Relaxed structures from a DFT study of a Ge dangling bond (backed by two Si and one Ge) near the interface of SiO2 on relaxed Si0.25Ge0.75(001)

They can include metastable forms and reference structures, such as a clean host or a free molecule. Learned potentials proposed many of the starting structures, and made any amorphous part.

A reaction's end (Ge70H5O72Si66, charge +1), relaxed in r2SCAN:
213
Lattice="11.2212 0 0 0 11.2212 0 0.0683 0.5976 30.4881" pbc="T T T"
O 10.584 5.568 0.113
O 11.146 0.321 0.357
O 3.582 11.128 0.445
Ge 6.682 1.18 0.498
Ge 1.679 7.43 0.478
O 5.381 9.305 0.459
Si 4.801 4.822 0.708
Si 6.687 6.383 0.718
Si 0.979 1.49 0.814
Si 10.09 10.378 0.824
Si 9.642 4.497 0.892
Si 5.89 8.374 1.71
Si 2.769 0.38 1.82
Ge 5.677 2.941 1.924
Ge 2.912 5.819 1.862
Ge 8.349 0.193 2.027
Ge 0.107 8.648 1.955
Ge 11.057 3.04 2.107
Ge 8.315 5.755 2.32
Ge 4.182 1.609 3.325
Ge 1.464 4.411 3.324
Ge 4.303 7.266 3.276
Ge 7.054 9.825 3.316
Ge 1.588 10.028 3.311
Ge 9.867 7.276 3.412
Ge 9.715 1.599 3.513
Ge 7.018 4.196 3.583
Ge 0.042 0.138 4.738
Si 2.834 3.011 4.748
Si 2.922 8.623 4.737
Ge 5.593 11.309 4.681
Ge 5.572 5.749 4.781
Ge 0.035 5.788 4.767
Si 8.484 8.617 4.816
Si 8.443 2.944 4.982
Ge 1.44 1.599 6.122
Ge 1.477 7.226 6.113
Ge 7.066 7.171 6.131
Si 4.236 9.974 6.147
Ge 7.002 1.491 6.181
Si 4.18 4.367 6.165
Si 9.866 4.385 6.193
Si 9.861 9.984 6.162
Ge 2.847 0.156 7.529
Ge 5.593 2.962 7.541
Ge 0.031 8.597 7.548
Ge 5.641 8.597 7.529
Ge 0.033 2.986 7.558
Ge 2.823 5.777 7.552
Ge 8.461 5.768 7.564
Ge 8.468 11.349 7.571
Ge 4.206 1.574 8.991
Ge 9.845 1.581 8.984
Ge 7.054 4.337 8.97
Ge 1.442 4.363 8.992
Ge 4.226 7.202 8.96
Ge 9.831 7.199 8.991
Ge 1.454 9.976 8.986
Ge 7.061 9.955 8.989
Si 2.848 2.989 10.376
Si 8.47 2.974 10.371
Ge 11.211 5.74 10.386
Ge 5.614 5.76 10.357
Si 2.858 8.589 10.375
Si 8.44 8.592 10.386
Ge 0.026 11.376 10.404
Ge 5.641 11.379 10.386
Si 4.221 4.357 11.732
Ge 1.448 7.158 11.733
Si 4.242 9.965 11.739
Si 9.813 9.964 11.736
Ge 1.464 1.616 11.783
Ge 7.082 1.6 11.774
Si 9.818 4.333 11.766
Ge 7.029 7.187 11.757
Ge 5.668 3.07 13.144
Ge 2.808 5.68 13.149
Ge 8.423 5.733 13.129
Ge 11.19 8.543 13.083
Ge 2.932 11.406 13.132
Ge 11.235 3.005 13.2
Ge 5.578 8.576 13.178
Ge 8.475 11.364 13.172
Ge 1.402 9.998 14.395
Ge 9.826 7.102 14.542
Ge 4.341 1.641 14.569
Ge 9.828 1.605 14.617
Ge 4.145 7.116 14.573
Ge 7.083 9.913 14.578
Ge 1.437 4.344 14.703
Ge 7.004 4.475 14.673
Si 2.542 8.446 15.808
Si 8.498 8.525 15.937
Ge 0.051 11.331 15.934
Si 2.875 2.901 16.04
Si 8.45 3.052 15.975
Ge 5.851 11.468 15.976
Ge 11.231 5.821 16.11
Ge 5.564 5.915 16.146
H 3.816 9.157 16.445
Si 1.951 0.925 17.12
Si 10.288 9.513 17.121
Ge 3.893 10.674 17.202
Si 0.778 7.814 17.294
Si 7.264 1.62 17.373
Si 4.256 4.312 17.401
Si 7.054 7.392 17.437
Ge 9.924 4.216 17.48
H 10.951 3.171 17.944
O 8.455 0.942 18.302
O 7.747 6.274 18.381
O 3.303 5.132 18.502
O 6.487 8.553 18.466
Si 5.523 2.656 18.558
H 3.938 10.007 18.572
O 9.894 9.957 18.656
O 1.814 0.834 18.781
O 4.341 1.523 18.876
O 0.995 7.686 18.927
Si 8.871 5.476 19.222
Si 9.02 11.104 19.396
Si 2.93 1.579 19.704
O 0.9 5.206 19.674
O 2.361 3.063 19.816
Si 2.408 4.651 19.772
O 9.93 6.564 19.813
O 6.077 3.116 20.007
Si 0.311 6.68 20.009
Si 6.663 9.166 19.966
O 7.705 10.398 20.029
O 9.982 0.631 20.477
O 8.114 4.734 20.45
O 5.217 9.697 20.5
Si 6.673 4.234 21.005
O 5.594 5.437 21.045
O 7.167 8.015 21.004
O 3.209 0.983 21.155
O 2.998 5.135 21.178
O 3.98 7.518 21.275
O 0.667 7.16 21.496
Si 4.24 5.988 21.725
Si 4.432 8.996 21.749
Si 10.575 11.479 21.954
O 3.139 9.836 22.204
O 10.073 9.961 22.165
O 0.968 11.475 22.17
O 6.861 3.508 22.416
Si 2.573 11.353 22.374
Si 6.956 7.991 22.62
O 5.555 8.784 22.923
O 9.924 1.254 23.036
Si 0.521 6.917 23.089
O 6.919 6.475 23.161
O 4.247 5.837 23.331
O 11.038 5.5 23.395
O 8.168 8.684 23.38
Si 9.684 9.161 23.505
O 10.778 8.022 23.741
O 3.114 0.67 23.795
O 1.958 7.011 23.799
Si 6.584 3.06 23.941
O 5.195 2.261 24.081
O 9.834 3.48 24.347
O 7.723 1.998 24.363
Si 9.336 1.968 24.363
Si 3.226 6.311 24.503
Si 10.148 5.009 24.656
Si 7.197 5.938 24.675
O 6.604 4.432 24.822
O 9.681 10.112 24.772
Si 4.086 1.397 24.878
O 8.799 5.878 24.851
O 2.797 5.016 25.348
O 3.944 7.396 25.453
O 9.834 1.247 25.725
O 3.176 2.44 25.7
O 6.54 7.009 25.709
O 4.763 11.588 25.943
O 10.996 5.134 26.016
Si 10.241 10.931 26.007
O 0.633 10.794 26.119
Si 3.219 3.881 26.41
Si 5.205 7.604 26.449
O 5.237 9.17 26.875
O 4.664 4.194 27.057
Si 4.521 10.594 27.217
O 9.591 10.304 27.352
O 2.916 10.436 27.381
Si 1.436 11.035 27.512
O 2.195 3.859 27.633
Si 10.745 5.081 27.604
O 1.342 1.386 27.829
O 5.022 6.715 27.79
O 9.24 5.59 27.943
O 10.952 3.564 28.175
Si 5.248 5.161 28.207
O 6.811 4.758 28.327
O 0.592 6.104 28.279
Si 1.191 2.877 28.404
Si 10.303 9.758 28.697
O 0.643 10.232 28.677
O 5.051 11.183 28.651
O 10.341 8.16 28.877
Si 8.079 5.436 29.055
Si 0.184 7.089 29.504
O 4.527 4.96 29.643
H 7.441 2.331 29.747
O 7.541 6.836 29.726
O 9.494 10.398 29.935
O 1.584 2.852 29.965
O 8.676 4.483 30.245
Si 5.107 11.349 30.286
H 2.755 9.05 30.446

A reaction's end (Ge70H5O72Si66, charge +1), relaxed in r2SCAN:
213
Lattice="11.2212 0 0 0 11.2212 0 0.0683 0.5976 30.4881" pbc="T T T"
O 10.586 5.567 0.114
O 11.144 0.321 0.355
O 3.581 11.127 0.444
Ge 6.681 1.178 0.5
Ge 1.679 7.428 0.478
O 5.379 9.304 0.462
Si 4.8 4.82 0.707
Si 6.686 6.381 0.717
Si 0.976 1.491 0.812
Si 10.088 10.377 0.821
Si 9.643 4.495 0.891
Si 5.89 8.371 1.712
Si 2.767 0.38 1.817
Ge 5.675 2.939 1.923
Ge 2.911 5.817 1.862
Ge 8.348 0.191 2.026
Ge 0.105 8.647 1.952
Ge 11.056 3.038 2.108
Ge 8.314 5.752 2.319
Ge 4.179 1.607 3.324
Ge 1.463 4.41 3.323
Ge 4.302 7.264 3.277
Ge 7.053 9.822 3.316
Ge 1.585 10.027 3.309
Ge 9.866 7.275 3.411
Ge 9.713 1.597 3.513
Ge 7.016 4.194 3.583
Ge 0.04 0.136 4.738
Si 2.832 3.009 4.748
Si 2.918 8.623 4.736
Ge 5.591 11.306 4.68
Ge 5.571 5.747 4.782
Ge 0.033 5.786 4.765
Si 8.482 8.614 4.816
Si 8.44 2.942 4.982
Ge 1.438 1.597 6.122
Ge 1.475 7.223 6.113
Ge 7.064 7.169 6.131
Si 4.233 9.972 6.146
Ge 6.998 1.489 6.179
Si 4.178 4.364 6.165
Si 9.864 4.383 6.193
Si 9.858 9.982 6.162
Ge 2.849 0.158 7.53
Ge 5.591 2.96 7.542
Ge 0.029 8.594 7.547
Ge 5.633 8.591 7.528
Ge 0.031 2.985 7.558
Ge 2.819 5.771 7.552
Ge 8.461 5.767 7.564
Ge 8.463 11.346 7.569
Ge 4.203 1.579 8.997
Ge 9.84 1.577 8.98
Ge 7.052 4.335 8.97
Ge 1.439 4.359 8.995
Ge 4.223 7.192 8.963
Ge 9.832 7.196 8.992
Ge 1.458 9.972 8.981
Ge 7.051 9.951 8.983
Si 2.845 2.993 10.389
Si 8.469 2.973 10.369
Ge 5.609 5.748 10.364
Ge 11.213 5.738 10.39
Si 2.853 8.581 10.376
Si 8.43 8.587 10.376
Ge 0.029 11.374 10.39
Ge 5.635 11.375 10.386
Ge 1.447 7.155 11.745
Si 4.235 9.959 11.737
Si 9.814 9.957 11.708
Ge 1.459 1.609 11.782
Ge 7.075 1.601 11.768
Si 9.818 4.329 11.767
Si 4.213 4.362 11.759
Ge 7.025 7.18 11.753
Ge 8.415 5.723 13.127
Ge 11.165 8.535 13.069
Ge 2.886 11.36 13.132
Ge 8.507 11.381 13.139
Ge 11.243 3.007 13.202
Ge 5.657 3.05 13.159
Ge 2.824 5.713 13.189
Ge 5.574 8.569 13.172
Ge 1.364 9.95 14.407
Ge 9.821 7.085 14.541
Ge 7.134 9.894 14.518
Ge 4.281 1.611 14.559
Ge 9.839 1.606 14.618
Ge 4.154 7.163 14.628
Ge 1.445 4.343 14.713
Ge 6.993 4.471 14.674
Ge 5.984 0.341 15.835
Si 2.585 8.503 15.875
Si 8.504 8.52 15.934
Ge 0.05 11.335 15.944
Si 8.454 3.058 15.965
Si 2.878 2.889 16.058
Ge 11.222 5.803 16.115
Ge 5.573 5.915 16.155
H 5.046 10.484 16.777
Si 1.956 0.924 17.145
Si 10.292 9.506 17.12
Ge 3.451 10.241 17.184
Si 0.777 7.801 17.264
Si 7.291 1.63 17.394
Si 4.274 4.302 17.406
Si 7.054 7.399 17.44
Ge 9.916 4.212 17.493
H 10.929 3.156 17.958
O 8.486 0.936 18.294
O 7.755 6.293 18.392
O 3.321 5.116 18.508
O 6.482 8.567 18.459
Si 5.529 2.64 18.572
H 3.744 9.918 18.646
O 9.895 9.938 18.66
O 1.806 0.862 18.804
O 4.354 1.531 18.907
O 0.997 7.687 18.905
Si 8.874 5.489 19.232
Si 9.033 11.095 19.397
Si 2.944 1.582 19.72
O 0.908 5.207 19.657
Si 2.414 4.652 19.777
O 9.942 6.571 19.811
O 2.376 3.067 19.851
O 6.129 3.117 19.995
Si 0.325 6.685 19.994
Si 6.659 9.179 19.961
O 7.703 10.41 20.022
O 9.994 0.627 20.474
O 8.124 4.761 20.471
O 5.215 9.713 20.497
Si 6.686 4.239 21.009
O 5.588 5.425 21.04
O 7.164 8.027 20.998
O 3.213 0.978 21.171
O 2.988 5.161 21.182
O 4 7.525 21.273
O 0.683 7.16 21.484
Si 4.244 5.994 21.725
Si 4.437 9.006 21.748
Si 10.578 11.478 21.956
O 3.137 9.831 22.21
O 10.075 9.96 22.159
O 0.969 11.474 22.184
O 6.865 3.509 22.419
Si 2.574 11.349 22.384
Si 6.958 8 22.614
O 5.563 8.801 22.922
O 9.916 1.253 23.032
Si 0.529 6.913 23.075
O 6.914 6.482 23.152
O 4.253 5.84 23.331
O 11.043 5.496 23.383
O 8.173 8.682 23.377
Si 9.69 9.157 23.499
O 10.783 8.015 23.726
O 3.117 0.662 23.807
O 1.962 7.008 23.795
Si 6.584 3.064 23.944
O 5.196 2.261 24.082
O 9.846 3.478 24.348
O 7.726 2.006 24.37
Si 9.338 1.968 24.363
Si 3.229 6.311 24.501
Si 10.152 5.011 24.645
Si 7.197 5.943 24.665
O 6.599 4.439 24.82
O 8.799 5.876 24.833
O 9.694 10.104 24.768
Si 4.09 1.396 24.883
O 2.802 5.015 25.346
O 3.946 7.396 25.452
O 9.836 1.242 25.721
O 3.179 2.438 25.703
O 6.545 7.014 25.703
O 4.771 11.59 25.948
O 10.996 5.148 26.008
Si 10.247 10.927 26.004
O 0.639 10.794 26.119
Si 3.221 3.881 26.409
Si 5.208 7.605 26.446
O 5.239 9.17 26.875
O 4.666 4.192 27.057
Si 4.525 10.594 27.219
O 9.595 10.3 27.347
O 2.919 10.439 27.384
Si 1.439 11.036 27.513
O 2.196 3.861 27.632
Si 10.745 5.085 27.596
O 1.343 1.387 27.83
O 5.029 6.714 27.787
O 9.239 5.593 27.939
O 10.951 3.566 28.161
Si 5.251 5.161 28.206
O 6.813 4.755 28.328
O 0.592 6.104 28.278
Si 1.189 2.88 28.4
Si 10.305 9.758 28.694
O 0.645 10.232 28.677
O 5.056 11.181 28.654
O 10.342 8.16 28.878
Si 8.081 5.434 29.053
Si 0.184 7.087 29.503
O 4.527 4.962 29.641
H 7.44 2.328 29.748
O 7.541 6.834 29.726
O 9.494 10.399 29.931
O 1.575 2.858 29.963
O 8.679 4.481 30.242
Si 5.107 11.347 30.289
H 2.756 9.05 30.449

A reaction's end (Ge70H5O72Si66, charge +1), relaxed in HSE06:
213
Lattice="11.2212 0 0 0 11.2212 0 0.0683 0.5976 30.4881" pbc="T T T"
O 10.571 5.577 0.13
O 11.143 0.313 0.376
Ge 6.684 1.173 0.498
Ge 1.677 7.423 0.486
O 5.383 9.298 0.465
O 3.591 11.119 0.461
Si 4.803 4.828 0.727
Si 6.688 6.38 0.741
Si 0.977 1.484 0.809
Si 10.091 10.368 0.834
Si 9.638 4.5 0.905
Si 5.889 8.372 1.719
Si 2.769 0.381 1.821
Ge 5.679 2.935 1.925
Ge 2.911 5.82 1.875
Ge 8.348 0.189 2.03
Ge 0.111 8.644 1.966
Ge 11.062 3.039 2.109
Ge 8.316 5.755 2.34
Ge 4.179 1.612 3.329
Ge 1.466 4.409 3.332
Ge 4.303 7.269 3.283
Ge 7.056 9.821 3.323
Ge 1.59 10.031 3.316
Ge 9.87 7.279 3.425
Ge 9.715 1.599 3.514
Ge 7.015 4.188 3.59
Ge 0.042 0.139 4.739
Si 2.924 8.628 4.743
Ge 5.592 11.308 4.68
Si 2.836 3.012 4.756
Ge 5.572 5.749 4.782
Ge 0.036 5.786 4.773
Si 8.485 8.617 4.826
Si 8.445 2.942 4.988
Ge 1.44 1.599 6.125
Ge 1.479 7.228 6.116
Ge 7.066 7.17 6.134
Ge 7.001 1.488 6.182
Si 4.181 4.369 6.168
Si 9.866 4.384 6.196
Si 4.238 9.977 6.151
Si 9.862 9.987 6.165
Ge 2.848 0.158 7.532
Ge 5.594 2.964 7.541
Ge 5.642 8.598 7.53
Ge 0.034 2.987 7.561
Ge 2.825 5.778 7.554
Ge 8.463 5.768 7.566
Ge 0.031 8.599 7.55
Ge 8.47 11.35 7.573
Ge 4.207 1.577 8.993
Ge 9.845 1.583 8.986
Ge 7.055 4.337 8.972
Ge 1.443 4.365 8.994
Ge 4.227 7.205 8.962
Ge 9.831 7.202 8.993
Ge 1.456 9.978 8.989
Ge 7.064 9.955 8.991
Si 2.849 2.992 10.378
Si 8.472 2.976 10.372
Ge 11.213 5.743 10.386
Ge 5.615 5.762 10.357
Si 2.859 8.592 10.377
Si 8.442 8.593 10.39
Ge 0.028 11.379 10.405
Ge 5.643 11.381 10.385
Si 4.223 4.36 11.731
Ge 1.451 7.161 11.734
Si 4.243 9.967 11.736
Si 9.815 9.966 11.736
Ge 1.465 1.619 11.784
Ge 7.083 1.602 11.773
Si 9.819 4.336 11.764
Ge 7.029 7.189 11.759
Ge 5.671 3.073 13.14
Ge 2.811 5.684 13.148
Ge 8.426 5.735 13.128
Ge 11.194 8.547 13.084
Ge 2.938 11.41 13.129
Ge 11.235 3.011 13.199
Ge 5.575 8.579 13.179
Ge 8.477 11.365 13.168
Ge 1.408 10.004 14.395
Ge 9.828 7.108 14.541
Ge 4.343 1.644 14.566
Ge 9.826 1.609 14.613
Ge 4.142 7.122 14.577
Ge 7.084 9.915 14.574
Ge 1.437 4.351 14.701
Ge 7.006 4.475 14.671
Si 2.539 8.454 15.816
Si 8.499 8.529 15.934
Ge 0.054 11.337 15.923
Si 2.876 2.904 16.029
Si 8.45 3.052 15.975
Ge 5.853 11.473 15.968
Ge 11.228 5.825 16.107
Ge 5.569 5.915 16.14
H 3.816 9.15 16.454
Si 1.953 0.936 17.108
Si 10.289 9.524 17.112
Ge 3.891 10.687 17.194
Si 0.768 7.819 17.295
Si 7.26 1.625 17.372
Si 4.255 4.31 17.386
Si 7.061 7.389 17.431
Ge 9.931 4.211 17.475
H 10.959 3.165 17.934
O 8.437 0.954 18.318
O 7.77 6.274 18.362
Si 5.513 2.658 18.545
O 3.305 5.13 18.484
O 6.49 8.541 18.462
H 3.939 10.016 18.563
O 9.894 9.983 18.639
O 1.812 0.854 18.767
O 4.333 1.525 18.854
O 0.973 7.686 18.927
Si 8.873 5.465 19.216
Si 9.015 11.11 19.396
Si 2.929 1.588 19.692
O 0.908 5.207 19.657
O 2.372 3.073 19.812
Si 2.415 4.658 19.757
O 9.93 6.541 19.825
O 6.055 3.124 19.992
Si 0.308 6.67 20.008
Si 6.663 9.161 19.956
O 7.708 10.387 20.019
O 8.099 4.721 20.429
O 9.973 0.628 20.485
O 5.217 9.696 20.479
Si 6.664 4.226 20.995
O 7.157 8.018 21.001
O 3.21 0.993 21.141
O 5.595 5.432 21.062
O 3.003 5.154 21.157
O 3.994 7.527 21.281
O 0.665 7.138 21.498
Si 4.239 5.995 21.725
Si 4.438 9.01 21.738
Si 10.583 11.488 21.957
O 3.146 9.852 22.187
O 10.102 9.969 22.181
O 0.977 11.496 22.158
O 6.862 3.489 22.397
Si 2.579 11.367 22.362
Si 6.952 8.012 22.615
O 5.561 8.818 22.911
O 9.935 1.256 23.043
Si 0.512 6.905 23.09
O 6.907 6.503 23.167
O 4.223 5.84 23.327
O 11.031 5.49 23.401
O 8.168 8.707 23.357
Si 9.687 9.161 23.504
O 10.76 8.004 23.728
O 3.12 0.677 23.785
O 1.94 7.006 23.814
Si 6.588 3.055 23.925
O 5.219 2.228 24.069
O 7.744 2.023 24.36
Si 9.353 1.964 24.372
O 9.885 3.462 24.384
Si 3.215 6.313 24.508
Si 10.147 5.004 24.665
Si 7.182 5.937 24.666
O 6.576 4.434 24.791
O 8.78 5.844 24.836
O 9.679 10.083 24.788
Si 4.097 1.391 24.871
O 2.806 5.02 25.36
O 3.943 7.396 25.449
O 9.821 1.221 25.729
O 3.205 2.451 25.684
O 6.534 7 25.711
O 4.752 11.579 25.945
O 10.978 5.173 26.027
Si 10.233 10.911 26.016
O 0.624 10.775 26.124
Si 3.227 3.88 26.414
Si 5.201 7.601 26.447
O 5.231 9.166 26.872
O 4.66 4.196 27.082
Si 4.514 10.587 27.219
O 9.586 10.294 27.363
O 2.91 10.43 27.382
Si 1.43 11.024 27.51
O 2.191 3.841 27.623
Si 10.735 5.081 27.611
O 1.336 1.376 27.813
O 5.021 6.717 27.789
O 9.233 5.583 27.966
O 10.947 3.554 28.149
Si 5.245 5.17 28.224
O 0.585 6.087 28.303
Si 1.181 2.864 28.389
O 6.804 4.762 28.35
Si 10.305 9.751 28.703
O 0.641 10.229 28.679
O 5.043 11.17 28.655
O 10.349 8.155 28.877
Si 8.074 5.434 29.076
Si 0.177 7.081 29.515
H 7.443 2.325 29.745
O 4.526 4.986 29.659
O 7.536 6.831 29.75
O 1.562 2.836 29.95
O 9.502 10.386 29.945
O 8.672 4.482 30.264
Si 5.107 11.337 30.29
H 2.75 9.037 30.434

A reaction's end (Ge70H5O72Si66, charge +1), relaxed in HSE06:
213
Lattice="11.2212 0 0 0 11.2212 0 0.0683 0.5976 30.4881" pbc="T T T"
O 10.57 5.58 0.128
O 11.142 0.311 0.377
Ge 6.682 1.174 0.498
Ge 1.675 7.423 0.488
O 5.383 9.298 0.466
O 3.59 11.118 0.461
Si 4.802 4.828 0.726
Si 6.688 6.38 0.741
Si 0.975 1.482 0.807
Si 10.088 10.367 0.833
Si 9.638 4.501 0.903
Si 5.888 8.372 1.719
Si 2.767 0.381 1.82
Ge 5.677 2.935 1.926
Ge 2.91 5.819 1.876
Ge 8.346 0.189 2.03
Ge 0.108 8.643 1.967
Ge 11.062 3.039 2.108
Ge 8.316 5.753 2.34
Ge 4.177 1.611 3.33
Ge 1.465 4.409 3.333
Ge 4.301 7.27 3.284
Ge 7.055 9.821 3.323
Ge 1.587 10.031 3.316
Ge 9.868 7.279 3.427
Ge 9.713 1.6 3.513
Ge 7.014 4.188 3.591
Ge 0.04 0.141 4.74
Si 2.922 8.629 4.744
Ge 5.59 11.307 4.681
Si 2.834 3.013 4.757
Ge 5.571 5.749 4.784
Ge 0.036 5.786 4.775
Si 8.483 8.618 4.827
Si 8.444 2.942 4.989
Ge 1.439 1.6 6.126
Ge 1.478 7.229 6.117
Ge 7.065 7.17 6.137
Ge 6.998 1.488 6.182
Si 4.179 4.37 6.17
Si 9.865 4.384 6.199
Si 4.237 9.977 6.154
Si 9.861 9.988 6.167
Ge 2.85 0.163 7.533
Ge 5.593 2.965 7.543
Ge 5.639 8.595 7.535
Ge 0.034 2.988 7.564
Ge 2.824 5.779 7.557
Ge 8.463 5.769 7.569
Ge 0.032 8.6 7.551
Ge 8.465 11.349 7.574
Ge 4.204 1.584 8.999
Ge 9.841 1.582 8.985
Ge 7.054 4.338 8.973
Ge 1.442 4.367 8.998
Ge 4.225 7.201 8.972
Ge 9.834 7.203 8.995
Ge 1.459 9.98 8.987
Ge 7.06 9.954 8.994
Si 2.848 3 10.39
Si 8.472 2.979 10.372
Ge 11.215 5.746 10.392
Ge 5.614 5.753 10.368
Si 2.859 8.595 10.381
Si 8.441 8.591 10.391
Ge 0.027 11.38 10.399
Ge 5.636 11.38 10.388
Ge 1.458 7.162 11.742
Si 4.241 9.967 11.746
Si 9.822 9.964 11.732
Ge 1.453 1.625 11.782
Ge 7.084 1.597 11.768
Si 9.818 4.339 11.765
Si 4.217 4.364 11.761
Ge 7.027 7.187 11.758
Ge 8.419 5.731 13.129
Ge 11.182 8.529 13.085
Ge 2.899 11.394 13.127
Ge 11.237 3.023 13.202
Ge 5.679 3.059 13.151
Ge 2.829 5.722 13.183
Ge 5.583 8.579 13.181
Ge 8.49 11.373 13.156
Ge 1.39 9.979 14.421
Ge 9.82 7.097 14.549
Ge 4.306 1.625 14.575
Ge 9.825 1.616 14.607
Ge 4.156 7.174 14.627
Ge 7.105 9.915 14.554
Ge 1.437 4.373 14.702
Ge 7.003 4.47 14.68
Si 2.634 8.531 15.919
Si 8.503 8.534 15.932
Ge 0.045 11.362 15.93
Si 2.873 2.933 16.03
Si 8.446 3.042 15.973
Ge 5.85 11.425 15.976
Ge 11.227 5.824 16.115
Ge 5.58 5.919 16.147
Ge 3.687 10.522 16.642
Si 1.956 0.973 17.087
Si 10.293 9.534 17.108
Si 0.778 7.834 17.267
Si 7.253 1.615 17.377
Si 4.271 4.31 17.39
Si 7.066 7.393 17.434
Ge 9.924 4.208 17.482
H 10.948 3.158 17.942
O 8.435 0.934 18.303
O 7.778 6.287 18.372
O 3.321 5.117 18.493
O 6.484 8.548 18.457
Si 5.524 2.653 18.554
O 9.895 9.971 18.641
O 1.872 0.807 18.735
O 4.366 1.531 18.889
O 0.966 7.69 18.906
H 2.642 9.477 19.117
Si 8.879 5.475 19.225
H 3.383 9.556 19.16
Si 9.016 11.101 19.393
O 0.92 5.208 19.647
Si 2.95 1.572 19.681
O 2.351 3.049 19.785
Si 2.418 4.636 19.754
O 9.942 6.547 19.823
O 6.109 3.14 19.976
Si 0.321 6.673 19.996
Si 6.661 9.161 19.953
O 7.708 10.386 20.022
O 9.976 0.628 20.476
O 8.117 4.749 20.455
O 5.213 9.692 20.474
Si 6.68 4.237 21
O 7.156 8.016 20.996
O 3.2 0.99 21.142
O 5.596 5.431 21.059
O 3.011 5.123 21.156
O 3.988 7.518 21.284
O 0.683 7.137 21.487
Si 4.237 5.984 21.723
Si 4.436 9.003 21.737
Si 10.58 11.488 21.952
O 3.147 9.848 22.192
O 10.087 9.973 22.173
O 0.972 11.484 22.162
O 6.862 3.492 22.399
Si 2.577 11.362 22.363
Si 6.952 8.007 22.61
O 5.562 8.813 22.906
O 9.933 1.262 23.033
Si 0.519 6.906 23.079
O 6.903 6.498 23.164
O 4.22 5.83 23.325
O 11.034 5.493 23.394
O 8.169 8.697 23.356
Si 9.685 9.159 23.497
O 10.767 8.009 23.711
O 3.118 0.676 23.785
O 1.943 7.006 23.811
Si 6.589 3.056 23.926
O 5.22 2.227 24.07
O 7.746 2.025 24.361
Si 9.355 1.967 24.367
O 9.889 3.464 24.379
Si 3.216 6.311 24.505
Si 10.15 5.007 24.658
Si 7.183 5.936 24.664
O 6.577 4.434 24.794
O 8.782 5.846 24.829
O 9.68 10.079 24.783
Si 4.096 1.391 24.869
O 2.804 5.022 25.363
O 3.948 7.394 25.444
O 9.827 1.22 25.72
O 3.205 2.453 25.682
O 6.537 7.001 25.709
O 4.751 11.58 25.945
O 10.978 5.177 26.023
Si 10.235 10.908 26.01
O 0.625 10.77 26.12
Si 3.227 3.881 26.413
Si 5.203 7.601 26.444
O 5.231 9.166 26.87
O 4.66 4.196 27.081
Si 4.513 10.586 27.218
O 9.587 10.296 27.36
O 2.91 10.43 27.382
Si 1.43 11.024 27.507
O 2.192 3.84 27.624
Si 10.735 5.083 27.607
O 1.332 1.376 27.807
O 5.021 6.717 27.785
O 9.233 5.585 27.963
O 10.947 3.556 28.144
Si 5.245 5.171 28.222
O 6.804 4.762 28.349
O 0.585 6.088 28.3
Si 1.179 2.863 28.385
Si 10.305 9.753 28.7
O 0.641 10.231 28.678
O 5.042 11.169 28.655
O 10.349 8.157 28.873
Si 8.074 5.435 29.075
Si 0.177 7.083 29.513
H 7.441 2.327 29.746
O 4.526 4.988 29.658
O 7.536 6.831 29.75
O 1.558 2.833 29.947
O 9.501 10.386 29.943
O 8.673 4.483 30.262
Si 5.106 11.337 30.289
H 2.75 9.041 30.448
